Relaxed structures from a DFT study of SiN(C(CH3)(NCH(CH3)2))(CH(CH3)2) adsorbed on Co(0001)

They can include metastable forms and reference structures, such as a clean host or a free molecule. Learned potentials proposed many of the starting structures, and made any amorphous part.

A slab (C8Co100H17N2Si, net moment 163.1 μB), relaxed in rev-vdW-DF2 with the first 50 atoms held:
128
Lattice="12.3913 0 0 -6.1956 10.7311 0 0 0 25" pbc="T T F"
Co 0 1.431 6
Co 2.478 1.431 6
Co 4.956 1.431 6
Co 7.435 1.431 6
Co 9.913 1.431 6
Co -1.239 3.577 6
Co 1.239 3.577 6
Co 3.717 3.577 6
Co 6.196 3.577 6
Co 8.674 3.577 6
Co -2.478 5.723 6
Co 0 5.723 6
Co 2.478 5.723 6
Co 4.957 5.723 6
Co 7.435 5.723 6
Co -3.717 7.87 6
Co -1.239 7.87 6
Co 1.239 7.87 6
Co 3.717 7.87 6
Co 6.196 7.87 6
Co -4.957 10.016 6
Co -2.478 10.016 6
Co 0 10.016 6
Co 2.478 10.016 6
Co 4.957 10.016 6
Co 1.239 0.715 8.001
Co 3.717 0.715 8.001
Co 6.196 0.715 8.001
Co 8.674 0.715 8.001
Co 11.152 0.715 8.001
Co 0 2.862 8.001
Co 2.478 2.862 8.001
Co 4.957 2.862 8.001
Co 7.435 2.862 8.001
Co 9.913 2.862 8.001
Co -1.239 5.008 8.001
Co 1.239 5.008 8.001
Co 3.717 5.008 8.001
Co 6.196 5.008 8.001
Co 8.674 5.008 8.001
Co -2.478 7.154 8.001
Co 0 7.154 8.001
Co 2.478 7.154 8.001
Co 4.957 7.154 8.001
Co 7.435 7.154 8.001
Co -3.717 9.3 8.001
Co -1.239 9.3 8.001
Co 1.239 9.3 8.001
Co 3.717 9.3 8.001
Co 6.196 9.3 8.001
Co -0.013 1.423 10.05
Co 2.478 1.436 10.033
Co 4.95 1.44 10.043
Co 7.419 1.454 10.008
Co -1.242 3.568 10.047
Co 1.236 3.575 10.041
Co 3.72 3.587 10.045
Co 8.675 3.566 10.039
Co -2.474 5.717 10.039
Co 0.001 5.721 10.043
Co 2.478 5.721 10.038
Co 7.437 5.719 10.033
Co -3.713 7.872 10.03
Co -1.237 7.873 10.038
Co 1.236 7.867 10.027
Co -4.965 10.011 10.036
Co -2.478 10.022 10.039
Co -0.003 10.024 10.036
Co 2.482 10.012 9.998
Co 9.919 1.419 10.071
Co 6.192 3.589 10.053
Co 4.955 5.75 10.066
Co 3.728 7.872 10.057
Co 6.187 7.869 10.082
Co 4.964 10.009 10.088
Co 8.56 0.67 11.943
Co 1.265 0.703 11.95
Co 3.715 0.721 11.984
Co 6.168 0.717 11.976
Co 0.009 2.865 11.977
Co 2.49 2.869 11.975
Co 4.952 2.874 11.988
Co 7.428 2.859 11.991
Co 9.933 2.897 12.032
Co -1.23 5.013 11.986
Co 1.244 5.006 11.983
Co 3.724 5.032 11.986
Co 6.19 5.024 11.978
Co 8.687 4.991 11.968
Co -2.453 7.148 11.968
Co 0 7.149 11.982
Co 2.462 7.144 11.958
Co 7.491 7.117 11.965
Co -3.693 9.301 11.964
Co -1.239 9.298 11.984
Co 1.213 9.283 11.956
Co 3.656 9.332 12.016
Co 11.2 0.673 12.079
Co 4.942 7.239 12.128
Co 6.267 9.249 12.076
Si 9.632 1.416 13.72
N 5.355 8.52 13.704
C 4.268 9.452 13.902
N 10.909 0.147 14.108
H 0.656 1.944 14.08
H 7.711 6.959 14.1
H 5.55 5.736 14.477
H 2.667 8.096 14.476
H -4.471 8.639 14.691
C 3.147 9.015 14.846
C 7.406 7.686 14.888
C 5.895 7.837 14.936
H 2.371 9.791 14.906
H -5.853 10.405 15.033
C 0.154 1.804 15.057
C 11.931 0.415 15.181
H -0.599 2.602 15.168
H 4.148 6.53 15.225
C 5.244 6.481 15.232
H 0.917 1.938 15.838
H 7.779 7.266 15.836
H 5.659 8.507 15.778
H 3.511 8.812 15.868
H 5.573 6.119 16.219
C 11.335 0.28 16.589
H 10.513 1.001 16.723
H 4.752 10.011 16.809
H -0.28 0.508 17.335

A slab (C8Co100H17N2Si, net moment 163.7 μB), relaxed in rev-vdW-DF2 with the first 50 atoms held:
128
Lattice="12.3913 0 0 -6.1956 10.7311 0 0 0 25" pbc="T T F"
Co 0 1.431 6
Co 2.478 1.431 6
Co 4.956 1.431 6
Co 7.435 1.431 6
Co 9.913 1.431 6
Co -1.239 3.577 6
Co 1.239 3.577 6
Co 3.717 3.577 6
Co 6.196 3.577 6
Co 8.674 3.577 6
Co -2.478 5.723 6
Co 0 5.723 6
Co 2.478 5.723 6
Co 4.957 5.723 6
Co 7.435 5.723 6
Co -3.717 7.87 6
Co -1.239 7.87 6
Co 1.239 7.87 6
Co 3.717 7.87 6
Co 6.196 7.87 6
Co -4.957 10.016 6
Co -2.478 10.016 6
Co 0 10.016 6
Co 2.478 10.016 6
Co 4.957 10.016 6
Co 1.239 0.715 8.001
Co 3.717 0.715 8.001
Co 6.196 0.715 8.001
Co 8.674 0.715 8.001
Co 11.152 0.715 8.001
Co 0 2.862 8.001
Co 2.478 2.862 8.001
Co 4.957 2.862 8.001
Co 7.435 2.862 8.001
Co 9.913 2.862 8.001
Co -1.239 5.008 8.001
Co 1.239 5.008 8.001
Co 3.717 5.008 8.001
Co 6.196 5.008 8.001
Co 8.674 5.008 8.001
Co -2.478 7.154 8.001
Co 0 7.154 8.001
Co 2.478 7.154 8.001
Co 4.957 7.154 8.001
Co 7.435 7.154 8.001
Co -3.717 9.3 8.001
Co -1.239 9.3 8.001
Co 1.239 9.3 8.001
Co 3.717 9.3 8.001
Co 6.196 9.3 8.001
Co 2.469 1.427 10.048
Co 4.945 1.436 10.039
Co 7.434 1.434 10.039
Co 9.912 1.438 10.047
Co -1.235 3.584 10.042
Co 1.228 3.574 10.047
Co 3.715 3.566 10.04
Co 6.193 3.577 10.045
Co 8.673 3.578 10.041
Co -2.472 5.726 10.036
Co 2.474 5.693 9.984
Co 4.957 5.722 10.039
Co 7.435 5.723 10.041
Co -3.71 7.87 10.043
Co 3.73 7.887 10.027
Co 6.2 7.867 10.047
Co -2.488 10.01 10.043
Co -0.026 10.03 9.989
Co 2.497 10.019 10.031
Co -0.008 1.426 10.052
Co 0.009 5.76 10.084
Co -1.204 7.861 10.082
Co 1.221 7.863 10.059
Co -4.967 10.012 10.052
Co 4.946 10.012 10.065
Co 2.559 7.023 11.902
Co 1.169 9.442 11.917
Co 1.223 0.71 11.995
Co 3.704 0.717 11.985
Co 8.677 0.735 11.989
Co 11.135 0.703 11.996
Co 6.174 0.75 11.971
Co -0.007 2.859 11.991
Co 2.469 2.857 11.988
Co 4.954 2.864 11.989
Co 7.436 2.869 11.987
Co 9.918 2.873 11.984
Co -1.219 5.018 11.975
Co 1.232 5.014 11.988
Co 3.731 4.977 11.971
Co 6.2 5.01 11.987
Co 8.675 5.008 11.966
Co -2.467 7.154 11.971
Co 4.966 7.151 11.989
Co 7.439 7.155 11.983
Co -3.728 9.3 11.986
Co -1.242 9.309 11.976
Co 6.173 9.295 11.997
Co 3.667 9.273 12.075
Co 0.082 7.228 12.551
Si 2.006 8.298 13.549
H -2.22 6.712 13.862
N -0.342 7.162 14.57
H -1.306 4.654 14.818
C -1.748 6.778 14.875
H 4.139 9.37 15.026
H -2.384 8.836 15.113
H 9.423 5.053 15.304
H 4.184 6.802 15.336
N 1.706 8.014 15.262
C -1.914 5.355 15.413
H -3.632 7.626 15.475
C 0.484 7.463 15.557
C -2.562 7.858 15.588
H 2.949 10.333 15.939
C 3.595 9.444 15.982
C 3.673 6.933 16.303
C 2.785 8.18 16.27
H -1.637 5.238 16.47
H 3.084 6.023 16.494
H -2.349 7.946 16.663
H 4.342 9.589 16.776
C 0.183 7.258 17.02
H 4.437 7.026 17.089
H -0.782 6.785 17.18
H 2.308 8.313 17.251
H 0.953 6.618 17.475
H 0.19 8.221 17.552

A slab (C8Co100H17N2Si, net moment 163.1 μB), relaxed in rev-vdW-DF2 with the first 50 atoms held:
128
Lattice="12.3913 0 0 -6.1956 10.7311 0 0 0 25" pbc="T T F"
Co 0 1.431 6
Co 2.478 1.431 6
Co 4.956 1.431 6
Co 7.435 1.431 6
Co 9.913 1.431 6
Co -1.239 3.577 6
Co 1.239 3.577 6
Co 3.717 3.577 6
Co 6.196 3.577 6
Co 8.674 3.577 6
Co -2.478 5.723 6
Co 0 5.723 6
Co 2.478 5.723 6
Co 4.957 5.723 6
Co 7.435 5.723 6
Co -3.717 7.87 6
Co -1.239 7.87 6
Co 1.239 7.87 6
Co 3.717 7.87 6
Co 6.196 7.87 6
Co -4.957 10.016 6
Co -2.478 10.016 6
Co 0 10.016 6
Co 2.478 10.016 6
Co 4.957 10.016 6
Co 1.239 0.715 8.001
Co 3.717 0.715 8.001
Co 6.196 0.715 8.001
Co 8.674 0.715 8.001
Co 11.152 0.715 8.001
Co 0 2.862 8.001
Co 2.478 2.862 8.001
Co 4.957 2.862 8.001
Co 7.435 2.862 8.001
Co 9.913 2.862 8.001
Co -1.239 5.008 8.001
Co 1.239 5.008 8.001
Co 3.717 5.008 8.001
Co 6.196 5.008 8.001
Co 8.674 5.008 8.001
Co -2.478 7.154 8.001
Co 0 7.154 8.001
Co 2.478 7.154 8.001
Co 4.957 7.154 8.001
Co 7.435 7.154 8.001
Co -3.717 9.3 8.001
Co -1.239 9.3 8.001
Co 1.239 9.3 8.001
Co 3.717 9.3 8.001
Co 6.196 9.3 8.001
Co 0.002 1.434 10.038
Co 2.475 1.428 10.029
Co 9.915 1.432 10.028
Co -1.238 3.584 10.034
Co 1.238 3.585 10.036
Co 3.724 3.567 9.997
Co 8.662 3.577 10.038
Co -2.481 5.729 10.038
Co -0.007 5.733 10.041
Co 2.459 5.748 10
Co -3.718 7.87 10.043
Co -1.237 7.88 10.046
Co 3.718 7.858 10.037
Co 6.194 7.862 10.042
Co -4.955 10.013 10.043
Co -2.478 10.015 10.04
Co 2.48 10.012 10.031
Co 4.961 10.009 10.037
Co 4.968 1.436 10.063
Co 7.426 1.429 10.081
Co 6.2 3.572 10.096
Co 4.966 5.712 10.067
Co 7.427 5.719 10.053
Co 1.236 7.882 10.052
Co -0.003 10.044 10.067
Co 3.592 4.951 11.919
Co 1.238 0.71 11.984
Co 3.7 0.708 11.965
Co 8.729 0.675 11.967
Co 11.179 0.708 11.965
Co 2.45 2.839 11.961
Co 0 2.859 11.983
Co 4.891 2.895 12.043
Co 9.94 2.858 11.952
Co -1.234 5.012 11.978
Co 1.209 5.008 11.973
Co 8.702 5.006 11.97
Co 2.472 7.15 11.99
Co -2.469 7.166 11.98
Co -0.006 7.166 11.988
Co 4.977 7.195 12.027
Co 7.443 7.17 11.98
Co -3.713 9.3 11.988
Co -1.233 9.326 11.989
Co 1.231 9.312 11.975
Co 3.732 9.28 11.963
Co 6.204 9.304 11.986
Co 6.174 0.802 12.136
Co 7.501 2.804 12.063
Co 6.26 4.981 12.08
N 6.605 2.095 13.715
Si 4.654 5.689 13.673
C 5.527 3.042 13.925
H 8.769 0.256 14.019
N 5.962 4.473 14.111
H 8.63 5.536 14.296
H 8.611 3.759 14.473
H 0.345 10.062 14.52
H 9.251 1.902 14.566
H 4.002 1.695 14.704
C 8.615 1.039 14.802
C 7.139 1.38 14.932
C 4.452 2.668 14.942
H 3.646 3.414 14.929
C 8.344 4.7 14.966
H 6.739 6.96 15.16
C 6.377 0.098 15.296
C 6.858 4.782 15.287
H 5.297 0.25 15.392
H 8.983 0.581 15.734
H 7.035 2.089 15.772
H 8.945 4.801 15.884
C 6.548 6.154 15.886
H 4.86 2.622 15.971
H 6.615 4.023 16.051
H 5.503 6.232 16.228
H 0.562 10.435 16.252
H 7.203 6.324 16.754

A slab (C8Co100H17N2Si, net moment 163.9 μB), relaxed in rev-vdW-DF2 with the first 50 atoms held:
128
Lattice="12.3913 0 0 -6.1956 10.7311 0 0 0 25" pbc="T T F"
Co 0 1.431 6
Co 2.478 1.431 6
Co 4.956 1.431 6
Co 7.435 1.431 6
Co 9.913 1.431 6
Co -1.239 3.577 6
Co 1.239 3.577 6
Co 3.717 3.577 6
Co 6.196 3.577 6
Co 8.674 3.577 6
Co -2.478 5.723 6
Co 0 5.723 6
Co 2.478 5.723 6
Co 4.957 5.723 6
Co 7.435 5.723 6
Co -3.717 7.87 6
Co -1.239 7.87 6
Co 1.239 7.87 6
Co 3.717 7.87 6
Co 6.196 7.87 6
Co -4.957 10.016 6
Co -2.478 10.016 6
Co 0 10.016 6
Co 2.478 10.016 6
Co 4.957 10.016 6
Co 1.239 0.715 8.001
Co 3.717 0.715 8.001
Co 6.196 0.715 8.001
Co 8.674 0.715 8.001
Co 11.152 0.715 8.001
Co 0 2.862 8.001
Co 2.478 2.862 8.001
Co 4.957 2.862 8.001
Co 7.435 2.862 8.001
Co 9.913 2.862 8.001
Co -1.239 5.008 8.001
Co 1.239 5.008 8.001
Co 3.717 5.008 8.001
Co 6.196 5.008 8.001
Co 8.674 5.008 8.001
Co -2.478 7.154 8.001
Co 0 7.154 8.001
Co 2.478 7.154 8.001
Co 4.957 7.154 8.001
Co 7.435 7.154 8.001
Co -3.717 9.3 8.001
Co -1.239 9.3 8.001
Co 1.239 9.3 8.001
Co 3.717 9.3 8.001
Co 6.196 9.3 8.001
Co -0.009 1.434 10.039
Co 2.478 1.43 10.041
Co 4.956 1.429 10.039
Co 7.438 1.397 9.98
Co 1.23 3.577 10.044
Co 3.712 3.574 10.047
Co 6.181 3.597 10.025
Co -2.455 5.738 9.989
Co 0.009 5.717 10.044
Co 7.415 5.726 10.033
Co -3.717 7.872 10.04
Co -1.227 7.874 10.04
Co 1.249 7.865 10.048
Co 6.196 7.876 10.047
Co -4.956 10.017 10.041
Co -2.476 10.015 10.045
Co 0.002 10.002 10.04
Co 2.489 10.012 10.046
Co 4.951 10.023 10.042
Co 9.902 1.468 10.086
Co -1.276 3.569 10.084
Co 8.691 3.571 10.06
Co 2.487 5.719 10.052
Co 4.966 5.718 10.065
Co 3.725 7.865 10.052
Co 7.348 2.724 11.891
Co 8.749 5.15 11.921
Co 1.235 0.716 11.966
Co 3.71 0.717 11.988
Co 6.178 0.681 11.972
Co 8.674 0.717 11.986
Co 11.129 0.724 11.976
Co -0.015 2.862 11.974
Co 2.471 2.862 11.983
Co 4.944 2.856 11.992
Co -1.237 5.017 11.976
Co 1.246 5.007 11.988
Co 3.735 5.001 11.998
Co 2.491 7.147 11.995
Co 4.97 7.14 11.997
Co -2.457 7.19 11.973
Co 0.011 7.155 11.987
Co 7.431 7.17 11.991
Co -3.721 9.307 11.987
Co -1.239 9.302 11.991
Co 1.246 9.294 11.988
Co 3.721 9.297 11.99
Co 6.188 9.311 11.982
Co 6.239 4.977 12.08
Co 9.823 2.929 12.531
Si 7.878 4.013 13.537
H -0.285 2.497 13.881
N 10.201 2.84 14.572
H 11.254 0.371 14.766
C -0.773 2.507 14.888
N 8.121 3.608 15.225
H -0.233 4.581 15.222
H 0.504 0.816 15.281
C -0.561 1.077 15.386
H 6.155 4.119 15.384
H 6.255 1.673 15.464
H 1.068 3.413 15.529
C 9.352 3.1 15.551
C -0.012 3.591 15.652
C 6.895 3.658 16.068
H 11.547 0.92 16.436
C 6.358 2.262 16.388
H -0.229 3.615 16.728
H 5.364 2.348 16.852
C 9.66 2.937 17.016
H 7.445 5.551 16.989
H 7.003 1.704 17.082
H 10.548 2.333 17.189
C 6.98 4.596 17.274
H 8.818 2.46 17.53
H 9.812 3.925 17.475
H 5.961 4.808 17.629
H 7.54 4.168 18.115
